Relaxed point defects in InZnGaO4 (P21/m)

Each is one defect in a periodic cell, named by the atoms that it adds and removes. Nearby atoms may have rearranged, and its site needn't be the most stable one. Unless it was free, the lattice is the bulk crystal's, which may come from another functional.

O in place of one Zn atom (Ga12In12O49Zn11, charge -1, atomic moments summing to 0.9 μB), loosely relaxed in r2SCAN:
84
Lattice="3.8414 3.2881 8.6147 1.9397 6.5762 -8.6229 -5.7811 9.8643 0.0082" pbc="T T T"
O -1.422 12.335 -7.563
O 1.346 7.384 -7.506
O -2.49 17.237 -5.652
Ga 1.443 10.705 -5.645
Zn -1.459 12.335 -5.551
Ga -4.299 13.941 -5.642
Zn -1.457 15.611 -5.58
Ga 1.457 7.38 -5.497
Zn -1.461 9.062 -5.54
O 0.58 5.682 -5.336
O 0.563 9.079 -5.347
O -2.508 10.705 -5.28
O 0.565 12.353 -5.321
O -2.511 13.978 -5.203
O 1.208 7.386 -3.49
O -1.253 15.484 -3.365
O 1.31 4.072 -3.271
O -1.35 9.083 -3.332
O 1.324 10.693 -3.309
O -1.339 12.336 -3.329
Ga 0.465 5.753 -3.018
Ga 0.473 9.025 -3.032
Zn -2.41 10.703 -3.021
Ga 0.457 12.324 -2.976
Zn -2.491 13.895 -3.04
O -1.54 16.836 -2.929
O 0.479 5.759 -1.094
O -2.412 7.377 -1.092
O 0.482 9.024 -1.11
O 3.327 10.696 -1.072
O 0.46 12.331 -1.066
O -2.422 13.992 -1.066
O 0.491 15.601 -1.095
O 0.474 2.434 -1.013
O -2.471 10.701 -1.009
O 3.351 7.395 -0.917
In -1.474 5.75 -0.05
In -1.466 9.037 -0.097
In 1.457 4.111 0.04
In -4.307 7.39 -0.004
In 1.468 7.396 0.029
In 4.298 9.041 -0.04
In 1.454 10.679 0.02
In -1.487 12.335 -0.008
In 4.287 12.316 -0.013
In 1.46 13.974 0.043
In -1.476 15.628 0.005
In -4.337 10.69 0.293
O -0.51 4.126 1.06
O 2.387 5.733 1.079
O -0.494 7.403 1.062
O -3.301 8.963 1.055
O 2.38 9.062 1.071
O -0.485 10.652 1.056
O 2.385 12.331 1.063
O -3.334 12.396 1.103
O -0.483 13.984 1.069
O -0.417 17.244 1.078
Ga -0.468 7.401 2.971
Ga -0.447 10.685 2.966
Ga -0.47 13.967 3.006
Zn 2.379 5.742 3.079
Zn 2.398 9.031 3.062
Zn -3.405 12.32 3.185
O -1.302 12.311 3.244
O 1.283 4.136 3.329
O 1.319 7.396 3.348
O 1.345 10.686 3.349
O -1.358 15.606 3.272
O -1.339 9.05 3.359
O 2.599 2.659 5.166
O 2.511 5.755 5.271
O -0.571 7.369 5.32
O 2.494 9.026 5.263
O -0.558 10.716 5.342
O -0.567 13.987 5.298
Zn 1.418 4.102 5.547
Zn 1.465 7.384 5.544
Zn 1.484 10.7 5.518
Ga -1.338 9.049 5.64
Ga 4.288 5.714 5.692
Ga -1.48 12.348 5.686
O 1.406 7.386 7.557
O -1.445 12.36 7.596

O in place of one Zn atom (Ga12In12O49Zn11, charge -3, atomic moments summing to 0.9 μB), loosely relaxed in r2SCAN:
84
Lattice="3.8414 3.2881 8.6147 1.9397 6.5762 -8.6229 -5.7811 9.8643 0.0082" pbc="T T T"
O -1.487 12.316 -7.569
O 1.29 7.41 -7.452
Ga 1.543 10.612 -5.669
O -2.539 17.243 -5.631
Ga 1.409 7.367 -5.461
Zn -1.423 9.196 -5.539
Zn -1.515 12.448 -5.505
Zn -1.51 15.595 -5.434
O 0.454 5.716 -5.301
O 0.574 9.079 -5.31
O -2.536 10.795 -5.286
O 0.762 12.151 -5.118
O -2.817 13.985 -5.128
O 1.161 7.388 -3.436
O -1.285 15.615 -3.445
O -1.351 9.164 -3.306
O -1.351 12.362 -3.323
O 1.23 4.121 -3.098
O 1.379 10.645 -3.096
Ga 0.478 12.326 -3.077
Zn -2.433 14.075 -3.115
Ga 0.38 5.772 -2.955
Zn -2.42 10.774 -2.952
Ga 0.454 9.038 -2.95
O 0.443 12.375 -1.107
O -2.444 13.998 -1.102
O 0.469 15.684 -1.134
O 0.447 2.433 -0.961
O 0.428 5.806 -1.038
O -2.399 7.446 -0.995
O 3.301 7.467 -0.987
O 0.431 9.033 -1.037
O 3.351 10.729 -1.045
O -2.478 10.708 -0.944
In -1.506 15.682 -0.159
In 1.429 14.019 -0.05
In 1.461 4.137 -0.015
In -1.494 5.803 0.046
In -4.323 7.43 0.03
In 4.252 9.064 -0.021
In 1.447 10.73 -0.042
In -1.498 12.382 -0.033
In 4.265 12.354 0.011
In 1.479 7.424 0.071
In -1.479 9.068 0.063
In -4.372 10.743 0.368
O 2.354 12.394 1.049
O -0.508 14.062 1.025
O -0.482 4.134 1.073
O 2.402 5.732 1.063
O -0.418 7.42 1.108
O -3.364 9.046 1.132
O 2.34 9.132 1.097
O -0.458 10.756 1.058
O -3.333 12.439 1.129
O -0.501 17.263 1.053
O -2.394 7.435 2.894
Ga -0.335 10.872 2.95
Ga -0.485 14.068 2.949
Ga -0.658 17.257 2.925
Zn 2.303 5.739 3.07
Ga -0.556 7.45 3.075
Zn 2.281 9.079 3.1
O -1.288 12.423 3.246
Zn -3.35 12.25 3.256
O -1.467 15.622 3.321
O 1.36 4.057 3.384
O 1.292 7.396 3.369
O 1.433 10.832 3.383
O -1.047 9.311 3.498
O 2.608 2.539 5.253
O 2.462 5.758 5.335
O 2.411 9.082 5.318
O -0.596 7.434 5.357
O -0.575 14.052 5.368
Ga -1.456 9.17 5.511
O -0.521 10.85 5.527
Zn 1.454 4.045 5.565
Zn 1.407 7.406 5.56
Zn 1.467 10.788 5.589
Ga 4.248 5.762 5.727
Ga -1.464 12.426 5.784
O 1.435 7.437 7.582
O -1.467 12.439 7.692

O in place of one Zn atom (Ga12In12O49Zn11, charge +1, atomic moments summing to 0.9 μB), loosely relaxed in r2SCAN:
84
Lattice="3.8414 3.2881 8.6147 1.9397 6.5762 -8.6229 -5.7811 9.8643 0.0082" pbc="T T T"
O 1.444 7.425 -7.505
O -1.435 12.337 -7.545
Zn -1.485 15.647 -5.67
Ga 1.465 10.711 -5.637
Ga -4.302 13.977 -5.619
Ga 1.492 7.406 -5.493
Zn -1.46 9.041 -5.538
Zn -1.453 12.367 -5.536
O -2.462 17.26 -5.46
O 0.568 5.726 -5.403
O 0.581 9.088 -5.336
O -2.489 10.712 -5.26
O 0.574 12.347 -5.301
O -2.498 14.043 -5.176
O 1.193 7.388 -3.472
O 1.296 4.099 -3.32
O -1.357 9.073 -3.347
O 1.342 10.705 -3.311
O -1.343 12.393 -3.33
Ga 0.465 9.036 -3.063
Zn -2.382 10.726 -3.074
Ga 0.437 5.767 -3.022
Ga 0.453 12.335 -2.979
Zn -2.495 13.953 -3.033
O -1.416 15.765 -3.044
O -2.04 17.001 -2.68
O 3.522 7.253 -1.24
O 0.483 2.466 -1.051
O 0.481 5.766 -1.093
O -2.413 7.363 -1.108
O 0.499 9.012 -1.12
O 3.38 10.65 -1.065
O -2.454 10.699 -1.069
O 0.484 12.308 -1.065
O 0.498 15.591 -1.065
O -2.405 13.986 -1.047
In -1.479 9.033 -0.129
In 1.475 4.122 0.034
In -1.492 5.741 -0.036
In -4.303 7.382 -0.025
In 1.388 7.38 0.02
In 4.374 9.083 0.028
In 1.477 10.653 0.007
In -1.463 12.299 -0.035
In 4.312 12.323 -0.005
In -4.317 10.71 0.13
In 1.495 13.942 0.055
In -1.403 15.534 0.092
O 2.443 5.817 1.013
O 2.454 8.942 0.97
O -3.346 9.001 0.993
O -0.475 4.141 1.065
O -0.532 7.42 1.077
O -0.488 10.621 1.064
O 2.413 12.281 1.066
O -3.328 12.373 1.074
O -0.446 13.909 1.102
O -0.467 17.252 1.051
Ga -0.511 7.413 2.995
Zn 2.397 9.015 3.035
Ga -0.486 10.67 2.975
Ga -0.452 13.969 3.039
Zn 2.387 5.783 3.065
Zn -3.393 12.336 3.098
O -1.35 15.621 3.227
O 1.336 4.137 3.313
O 1.289 7.405 3.326
O 1.319 10.652 3.321
O -1.328 12.318 3.314
O -1.438 9.051 3.425
O 2.562 2.596 5.163
O 2.494 5.746 5.246
O 2.482 9.005 5.239
O -0.62 7.414 5.333
O -0.58 10.72 5.34
O -0.588 14.012 5.274
Zn 1.434 7.386 5.54
Zn 1.485 10.682 5.495
Zn 1.406 4.121 5.557
Ga -1.436 12.367 5.633
Ga 4.275 5.751 5.664
Ga -1.393 9.084 5.653
O -1.477 12.347 7.538
O 1.418 7.37 7.558

O in place of one Ga atom (Ga11In12O49Zn12, charge +1), loosely relaxed in r2SCAN:
84
Lattice="3.8414 3.2881 8.6147 1.9397 6.5762 -8.6229 -5.7811 9.8643 0.0082" pbc="T T T"
In -2.384 13.975 -8.575
O -1.415 12.333 -7.562
O 1.636 7.404 -7.398
O 1.814 7.406 -5.93
Ga 1.453 10.732 -5.651
Ga -4.337 13.926 -5.561
Zn -1.438 15.525 -5.575
O -2.648 17.272 -5.595
Zn -1.421 9.02 -5.509
Zn -1.442 12.307 -5.547
O 0.587 12.369 -5.301
O 0.443 5.547 -5.176
O 0.469 9.259 -5.169
O -2.514 10.672 -5.239
O -2.524 13.941 -5.25
O -1.381 15.695 -3.478
O -1.338 9.01 -3.338
O -1.32 12.335 -3.328
O 1.371 4.049 -3.232
O 1.407 7.392 -3.172
O 1.415 10.733 -3.189
Ga 0.483 5.754 -3.125
Ga 0.518 9.046 -3.11
Zn -2.377 10.681 -3.101
Zn -2.388 13.973 -3.075
Zn 3.338 7.4 -2.967
Ga 0.482 12.345 -2.979
O 0.459 5.725 -1.125
O -2.453 7.429 -1.054
O 0.493 9.067 -1.108
O -2.368 10.684 -1.096
O 0.508 12.352 -1.05
O -2.397 13.993 -1.07
O 0.435 15.638 -1.08
O 0.453 2.417 -1.038
O 3.4 7.39 -1.009
O 3.479 10.658 -0.983
In -1.47 5.769 -0.077
In -4.225 10.683 -0.063
In 1.464 4.121 -0.015
In 1.448 7.389 -0.05
In -1.428 9.037 -0.049
In 1.491 10.68 0.013
In -1.439 12.348 -0.049
In 1.465 13.99 0.036
In -1.475 15.604 0.037
In 4.301 8.995 0.073
O -3.342 12.338 1.041
O -0.491 4.111 1.054
O 2.391 5.758 1.062
O -0.476 7.393 1.054
O 2.398 9.029 1.087
O -3.349 9.06 1.069
O -0.477 10.695 1.058
O 2.438 12.326 1.086
O -0.469 13.975 1.091
O -0.467 17.257 1.125
Ga -0.47 7.412 2.972
Ga -0.479 10.689 2.967
Zn -3.375 12.439 3.027
Ga -0.462 13.952 3.004
Zn 2.378 5.778 3.07
Zn 2.388 9.054 3.111
O 1.31 4.136 3.335
O -1.357 9.051 3.28
O 1.324 10.696 3.329
O -1.364 12.323 3.303
O -1.368 15.558 3.338
O 1.31 7.406 3.384
O 2.457 2.404 5.156
O 2.492 5.744 5.28
O -0.628 7.434 5.33
O 2.467 9.057 5.303
O -0.623 10.69 5.314
O -0.61 13.935 5.366
Zn 1.42 7.401 5.532
Zn 1.464 4.099 5.586
Ga 4.294 5.724 5.633
Ga -1.52 9.059 5.628
Zn 1.404 10.687 5.565
Ga -1.524 12.312 5.633
O 1.397 7.402 7.534
O -1.512 12.345 7.576
In 2.355 5.802 8.591

O in place of one Ga atom (Ga11In12O49Zn12, charge -1), loosely relaxed in r2SCAN:
84
Lattice="3.8414 3.2881 8.6147 1.9397 6.5762 -8.6229 -5.7811 9.8643 0.0082" pbc="T T T"
In -2.372 13.958 -8.548
O -1.391 12.304 -7.552
O 1.652 7.394 -7.457
O 1.905 7.627 -5.97
Ga 1.446 10.731 -5.674
Zn -1.464 9.016 -5.561
Zn -1.474 15.533 -5.602
O -2.522 17.269 -5.605
Zn -1.426 12.285 -5.537
Ga -4.345 13.931 -5.546
O 0.612 12.394 -5.294
O -2.522 13.921 -5.274
O -2.536 10.668 -5.239
O 0.393 5.485 -5.136
O 0.346 9.428 -5.08
O -1.381 15.679 -3.451
O -1.31 12.329 -3.354
O 1.399 4.033 -3.222
Ga 0.461 5.748 -3.19
O 1.376 7.409 -3.185
O -1.393 9.008 -3.178
Ga 0.465 9.074 -3.168
Zn -2.385 10.673 -3.109
O 1.437 10.751 -3.096
Zn -2.375 13.971 -3.076
Zn 3.311 7.396 -3.008
Ga 0.493 12.354 -2.999
O 0.471 2.427 -1.058
O 0.498 5.718 -1.143
O -2.483 7.389 -1.054
O 0.501 9.061 -1.125
O -2.393 10.729 -1.091
O 0.48 12.373 -1.061
O -2.369 14.004 -1.072
O 0.45 15.637 -1.068
O 3.427 7.397 -1.031
O 3.504 10.652 -0.993
In -1.462 5.744 -0.16
In 1.464 7.391 -0.102
In -1.438 9.035 -0.148
In 1.487 10.675 -0.063
In -1.456 2.485 0.001
In 1.481 4.126 -0.043
In -4.228 10.691 -0.024
In -1.441 12.351 -0.033
In 1.477 13.98 0.029
In -1.464 15.612 0.026
In 4.323 9.003 0.089
O -0.48 4.118 1.042
O 2.401 5.771 1.046
O -0.475 7.384 1
O -3.315 9.039 1.025
O 2.388 9.03 1.034
O -0.472 10.679 1.036
O 2.42 12.292 1.041
O -3.337 12.378 1.025
O -0.461 13.978 1.096
O -0.464 17.245 1.132
Ga -0.473 7.424 2.905
Ga -0.483 10.673 2.945
Zn 2.378 9.04 3.046
Zn -3.402 12.412 3.033
Ga -0.482 13.94 3.013
Zn 2.366 5.782 3.061
O 1.299 4.141 3.338
O -1.37 9.04 3.266
O -1.374 12.305 3.274
O -1.376 15.55 3.329
O 1.292 7.411 3.366
O 1.304 10.677 3.363
O 2.458 2.414 5.189
O 2.499 5.748 5.27
O -0.648 10.687 5.313
O -0.629 13.923 5.344
O -0.62 7.446 5.364
O 2.449 9.046 5.425
Zn 1.423 7.401 5.526
Zn 1.402 10.673 5.539
Zn 1.469 4.106 5.576
Ga 4.297 5.724 5.63
Ga -1.525 9.057 5.635
Ga -1.534 12.303 5.663
O 1.401 7.354 7.55
O -1.492 12.331 7.585

O in place of one Ga atom (Ga11In12O49Zn12, charge -3), loosely relaxed in r2SCAN:
84
Lattice="3.8414 3.2881 8.6147 1.9397 6.5762 -8.6229 -5.7811 9.8643 0.0082" pbc="T T T"
In -2.374 13.935 -8.493
O 1.444 7.326 -7.72
O -1.422 12.239 -7.532
Ga 1.587 10.412 -5.601
Ga -4.319 13.963 -5.585
Zn -1.53 15.605 -5.555
Zn -1.361 12.231 -5.525
O 2.059 8.378 -5.287
O 0.686 12.33 -5.28
O -2.496 13.907 -5.312
O -2.559 10.666 -5.22
O -2.419 17.413 -5.22
O 0.445 5.536 -5.133
O 0.073 9.579 -4.99
O -1.309 12.298 -3.371
O -1.36 15.631 -3.431
O 1.431 4.041 -3.259
Ga 0.452 5.718 -3.166
Zn 3.315 7.462 -3.155
Ga 0.41 9.041 -3.176
O 1.449 10.689 -3.176
Zn -2.409 10.664 -3.076
Ga 0.518 12.299 -3.091
Zn -2.353 13.948 -3.073
O -1.459 8.982 -2.959
O 1.313 7.375 -2.923
O 0.522 2.47 -1.06
O 0.445 5.626 -1.114
O 3.468 7.392 -1.126
O 0.448 9.098 -1.122
O 3.353 10.682 -1.107
O 0.429 12.333 -1.122
O -2.382 13.983 -1.067
O 0.459 15.615 -1.084
O -2.504 7.301 -1.003
O -2.506 10.737 -1.038
In 1.462 7.38 -0.278
In -1.504 9.023 -0.209
In 4.323 9.037 -0.05
In 1.452 10.662 -0.084
In 1.457 13.942 -0.052
In 1.479 4.11 0.026
In -1.462 5.682 -0.045
In -1.471 12.322 -0.034
In 4.327 12.259 0.006
In -1.467 15.617 -0.014
In -4.344 10.683 0.138
O 2.401 5.819 0.984
O -0.477 7.375 0.965
O 2.374 8.987 0.956
O -0.505 10.654 1.04
O 2.35 12.283 0.998
O -0.472 4.039 1.109
O -3.325 9.034 1.094
O -3.332 12.375 1.088
O -0.47 13.963 1.07
O -0.479 17.235 1.099
Ga -0.455 7.367 2.861
Ga -0.481 10.628 2.947
Zn 2.407 5.877 3.008
Zn 2.436 9.048 2.952
Zn 2.264 12.295 2.951
Ga -0.487 13.967 2.989
Zn -3.317 12.457 3.093
O 1.429 4.243 3.336
O -1.347 8.99 3.29
O 1.319 10.649 3.341
O -1.307 12.299 3.282
O -1.366 15.587 3.267
O 1.305 7.46 3.352
O 2.548 2.508 5.288
O 2.553 5.811 5.27
O -0.623 10.653 5.269
O -0.62 13.957 5.307
O -0.586 7.41 5.417
O 2.45 9.038 5.395
Zn 1.499 4.162 5.524
Zn 1.435 7.401 5.536
Ga -1.505 9.024 5.61
Zn 1.392 10.63 5.568
Ga 4.332 5.745 5.668
Ga -1.453 12.304 5.673
O 1.43 7.323 7.575
O -1.375 12.244 7.55

O in place of one Ga atom (Ga11In12O49Zn12, charge -2, atomic moments summing to 0.9 μB), loosely relaxed in r2SCAN:
84
Lattice="3.8414 3.2881 8.6147 1.9397 6.5762 -8.6229 -5.7811 9.8643 0.0082" pbc="T T T"
In -2.376 13.949 -8.516
O 1.456 7.372 -7.74
O -1.411 12.272 -7.541
O 2.212 7.897 -5.673
Zn -1.485 9.012 -5.638
Ga 1.442 10.666 -5.643
Ga -4.332 13.957 -5.575
Zn -1.431 15.51 -5.565
Zn -1.421 12.273 -5.533
O 0.618 12.376 -5.299
O -2.509 13.916 -5.293
O -2.312 17.295 -5.258
O -2.521 10.651 -5.218
O 0.441 5.531 -5.141
O 0.286 9.391 -5.059
O -1.327 12.32 -3.358
O -1.349 15.631 -3.391
O 1.419 4.055 -3.249
Ga 0.477 5.759 -3.193
Ga 0.434 9.067 -3.154
O 1.4 10.74 -3.17
O 1.376 7.42 -3.101
Zn -2.413 10.679 -3.069
Zn 3.354 7.415 -3.043
O -1.423 9.016 -3.028
Ga 0.477 12.34 -3.003
Zn -2.373 13.961 -3.049
O 0.499 2.487 -1.092
O 0.474 5.705 -1.137
O 0.472 9.071 -1.116
O 3.344 10.661 -1.088
O 0.424 12.351 -1.069
O 0.457 15.621 -1.062
O -2.5 7.343 -1.036
O 3.431 7.391 -1.049
O -2.485 10.745 -1.043
O -2.386 13.993 -1.045
In -1.492 9.034 -0.2
In -1.47 5.72 -0.104
In 1.456 7.392 -0.141
In 1.449 10.665 -0.05
In 1.463 4.123 -0.013
In 4.307 9.041 0.015
In -1.483 12.337 0.003
In 4.312 12.287 -0.031
In 1.461 13.963 -0.011
In -1.471 15.612 0.026
In -4.339 10.689 0.069
O 2.388 5.781 1.043
O -0.49 7.385 0.988
O 2.368 9.01 1.018
O -0.504 10.659 1.05
O 2.372 12.297 1.011
O -0.495 4.096 1.071
O -3.336 9.043 1.074
O -3.367 12.375 1.078
O -0.467 13.973 1.1
O -0.478 17.239 1.112
Ga -0.458 7.396 2.881
Zn 2.421 9.04 3.022
Ga -0.468 10.654 2.959
Ga -0.463 13.958 3.017
Zn 2.372 5.795 3.06
Zn -3.327 12.467 3.064
O -1.337 9.011 3.295
O -1.327 12.309 3.275
O -1.363 15.571 3.311
O 1.304 4.155 3.362
O 1.3 7.422 3.363
O 1.328 10.679 3.354
O 2.513 2.465 5.246
O 2.522 5.765 5.249
O -0.624 10.664 5.274
O -0.624 13.944 5.31
O -0.599 7.416 5.399
O 2.462 9.045 5.38
Zn 1.438 7.397 5.533
Zn 1.409 10.658 5.544
Zn 1.458 4.123 5.554
Ga 4.316 5.748 5.623
Ga -1.495 9.036 5.644
Ga -1.48 12.301 5.666
O -1.424 12.255 7.547
O 1.414 7.342 7.555

O in place of one In atom (Ga12In11O49Zn12, charge -1), loosely relaxed in r2SCAN:
84
Lattice="3.8414 3.2881 8.6147 1.9397 6.5762 -8.6229 -5.7811 9.8643 0.0082" pbc="T T T"
O -1.435 12.423 -7.565
O 1.075 7.392 -7.415
Ga 1.401 7.393 -5.617
Zn -1.454 9.039 -5.559
Ga 1.488 10.699 -5.636
Zn -1.442 12.37 -5.555
Ga -4.313 13.966 -5.598
Zn -1.467 15.693 -5.457
O 0.617 12.351 -5.357
O -2.492 14.043 -5.36
O 0.59 9.09 -5.252
O -2.516 10.712 -5.285
O 0.555 5.71 -5.232
O -2.59 17.258 -5.17
O -1.336 9.013 -3.401
O -1.304 12.397 -3.443
O 1.38 4.08 -3.325
O 1.31 7.384 -3.303
O 1.367 10.723 -3.339
O -1.335 15.615 -3.305
Zn -2.386 10.704 -3.137
Ga 0.449 5.727 -3.017
Zn 3.353 7.405 -3.037
Ga 0.467 9.062 -3.044
Ga 0.482 12.361 -3.01
Zn -2.391 13.972 -3.035
O -2.049 10.72 -1.258
O 0.376 2.601 -1.1
O 0.47 5.756 -1.094
O 0.556 9.033 -1.134
O 3.35 10.686 -1.101
O 0.554 12.367 -1.11
O 0.476 15.614 -1.061
O 3.36 7.37 -1.047
O -2.473 7.457 -1.041
O -2.445 13.916 -1.011
In -1.418 9.11 -0.172
In -1.483 5.772 -0.06
In -1.407 12.272 -0.096
In 1.42 4.025 -0.019
In 1.468 7.374 0.013
In -4.354 7.481 0.04
In 4.331 9.069 -0.012
In 1.516 10.683 0.015
In 4.34 12.296 -0.016
In 1.48 14 0.045
In -1.482 15.6 -0.01
O -3.995 10.678 0.645
O 2.378 5.66 1.038
O -0.518 7.442 1.024
O -0.489 4.135 1.08
O 2.39 8.996 1.052
O -3.279 9.465 1.098
O -0.405 10.667 1.051
O -3.306 11.904 1.104
O 2.394 12.364 1.064
O -0.497 13.945 1.058
O -0.497 17.241 1.105
Ga -0.473 7.422 2.949
Zn 2.384 9.033 3.048
Ga -0.468 10.685 2.96
Ga -0.485 13.961 2.996
Zn 2.389 5.739 3.057
Zn -3.398 12.259 3.168
O -1.374 12.317 3.196
O 1.363 4.057 3.268
O 1.322 7.389 3.309
O -1.379 9.049 3.266
O 1.328 10.67 3.343
O -1.352 15.61 3.264
O 2.508 5.743 5.2
O 2.518 2.459 5.26
O -0.581 7.434 5.292
O 2.473 9.03 5.312
O -0.612 10.699 5.272
O -0.624 13.95 5.267
Zn 1.461 4.108 5.547
Zn 1.431 10.689 5.528
Zn 1.45 7.372 5.556
Ga 4.3 5.731 5.676
Ga -1.469 9.059 5.657
Ga -1.479 12.332 5.749
O 1.412 7.406 7.569
O -1.548 12.193 7.575

O in place of one In atom (Ga12In11O49Zn12, charge -3), loosely relaxed in r2SCAN:
84
Lattice="3.8414 3.2881 8.6147 1.9397 6.5762 -8.6229 -5.7811 9.8643 0.0082" pbc="T T T"
O -1.432 12.31 -7.577
O 1.184 7.366 -7.508
Ga 1.45 7.383 -5.702
Zn -1.459 9.017 -5.573
Ga 1.415 10.684 -5.641
Zn -1.48 12.35 -5.582
Ga -4.345 13.934 -5.62
Zn -1.469 15.63 -5.593
O 0.566 12.339 -5.354
O 0.582 5.726 -5.284
O 0.586 9.038 -5.298
O -2.527 10.678 -5.282
O -2.553 13.973 -5.26
O -2.552 17.258 -5.219
O 1.331 4.074 -3.366
O -1.355 8.977 -3.449
O -1.341 12.358 -3.434
O -1.33 15.605 -3.38
O 1.312 7.379 -3.29
O 1.262 10.678 -3.287
Zn 3.369 7.375 -3.078
Zn -2.406 10.668 -3.117
Zn -2.415 13.969 -3.095
Ga 0.451 5.717 -3.026
Ga 0.416 9.021 -2.994
Ga 0.424 12.32 -2.968
O -2.022 10.65 -1.255
O 0.31 2.68 -1.145
O 0.464 5.742 -1.115
O -2.415 7.349 -1.112
O 3.357 7.368 -1.092
O 0.479 9.011 -1.089
O 3.305 10.671 -1.12
O 0.5 12.337 -1.074
O -2.431 13.959 -1.088
O 0.459 15.593 -1.079
In -1.482 5.742 -0.058
In 4.355 9.05 -0.078
In -1.511 12.26 -0.075
In 1.444 4.027 -0.014
In 1.453 7.387 -0.031
In -4.318 7.463 0.032
In -1.562 9.064 -0.042
In 1.457 10.665 0.023
In 4.339 12.274 -0.04
In 1.472 13.969 0.014
In -1.494 15.584 -0.007
O -3.488 11.874 0.797
O 2.363 5.796 1.019
O -0.478 7.38 1.033
O 2.41 9.007 1.022
O 2.405 12.322 1.048
O -0.438 13.94 1.047
O -0.495 4.118 1.084
O -0.459 10.676 1.1
O -0.521 17.218 1.09
O -3.223 8.803 1.156
O -2.954 13.149 1.525
Ga -0.482 7.383 2.929
Zn 2.343 5.7 3.018
Zn 2.404 8.99 3.018
Ga -0.446 10.642 3.002
Ga -0.493 13.921 2.961
Zn -3.428 12.318 3.223
O -1.383 15.564 3.24
O 1.306 7.375 3.328
O -1.32 9.01 3.338
O 1.36 10.629 3.308
O -1.281 12.267 3.404
O 1.225 4.125 3.453
O 2.494 5.73 5.184
O 2.493 8.986 5.243
O 2.499 2.46 5.256
O -0.601 7.364 5.34
O -0.57 10.633 5.3
O -0.615 13.974 5.306
Zn 1.4 4.113 5.537
Zn 1.439 7.349 5.538
Zn 1.451 10.638 5.521
Ga -1.474 9.017 5.633
Ga 4.273 5.73 5.66
Ga -1.46 12.301 5.654
O 1.405 7.374 7.545
O -1.563 12.125 7.484

O in place of one In atom (Ga12In11O49Zn12, charge -2, atomic moments summing to 0.9 μB), loosely relaxed in r2SCAN:
84
Lattice="3.8414 3.2881 8.6147 1.9397 6.5762 -8.6229 -5.7811 9.8643 0.0082" pbc="T T T"
O -1.438 12.282 -7.572
O 1.146 7.393 -7.453
Ga 1.449 7.412 -5.652
Zn -1.449 9.063 -5.575
Ga 1.461 10.704 -5.65
Zn -1.468 12.349 -5.587
Ga -4.341 13.948 -5.594
Zn -1.472 15.616 -5.556
O 0.59 9.079 -5.277
O -2.539 10.698 -5.266
O 0.592 12.356 -5.319
O 0.587 5.74 -5.237
O -2.554 13.951 -5.218
O -2.537 17.264 -5.238
O -1.344 9.041 -3.4
O -1.318 12.342 -3.391
O -1.327 15.62 -3.372
O 1.326 4.082 -3.334
O 1.331 7.413 -3.307
O 1.338 10.699 -3.329
Ga 0.447 5.752 -3.073
Zn 3.365 7.379 -3.055
Zn -2.412 10.695 -3.078
Zn -2.4 13.966 -3.099
Ga 0.444 9.059 -3
Ga 0.475 12.345 -3.035
O -2.185 10.714 -1.153
O 0.348 2.636 -1.128
O 0.454 5.795 -1.145
O -2.427 7.386 -1.121
O 3.347 7.383 -1.066
O 0.479 9.05 -1.088
O 3.329 10.673 -1.096
O 0.539 12.338 -1.119
O -2.428 13.95 -1.086
O 0.47 15.607 -1.101
In 1.395 4.115 -0.114
In -1.496 5.775 -0.063
In -1.397 12.318 -0.127
In 1.455 7.398 -0.006
In -1.554 9.08 -0.025
In 4.349 9.063 -0.023
In 1.484 10.668 0.035
In 1.481 13.974 -0.017
In -1.475 15.613 -0.036
In -4.316 7.44 0.053
O -3.576 11.161 0.854
O 2.384 5.695 1.005
O -0.454 7.385 1.037
O 2.395 12.343 1.048
O -0.493 13.949 1.04
O -0.505 4.157 1.073
O 2.407 9.002 1.054
O -0.453 10.701 1.08
O -0.518 17.225 1.116
O -3.139 8.641 1.234
O -3.337 12.511 1.159
Ga -0.468 7.414 2.934
Zn 2.369 5.729 3.02
Zn 2.381 9.034 3.048
Ga -0.458 10.7 2.997
Ga -0.492 13.96 2.977
Zn -3.382 12.318 3.237
O 1.317 4.087 3.342
O 1.327 7.377 3.317
O 1.347 10.694 3.327
O -1.372 12.327 3.251
O -1.387 15.587 3.261
O -1.294 9.05 3.36
O 2.487 5.726 5.2
O 2.479 9.022 5.229
O 2.507 2.462 5.281
O -0.575 7.405 5.318
O -0.592 10.717 5.26
O -0.629 13.96 5.298
Zn 1.45 7.369 5.536
Zn 1.447 10.689 5.517
Zn 1.42 4.108 5.555
Ga -1.457 9.059 5.594
Ga 4.268 5.733 5.659
Ga -1.478 12.328 5.739
O 1.427 7.387 7.536
O -1.559 12.138 7.554
In 2.401 5.72 8.595
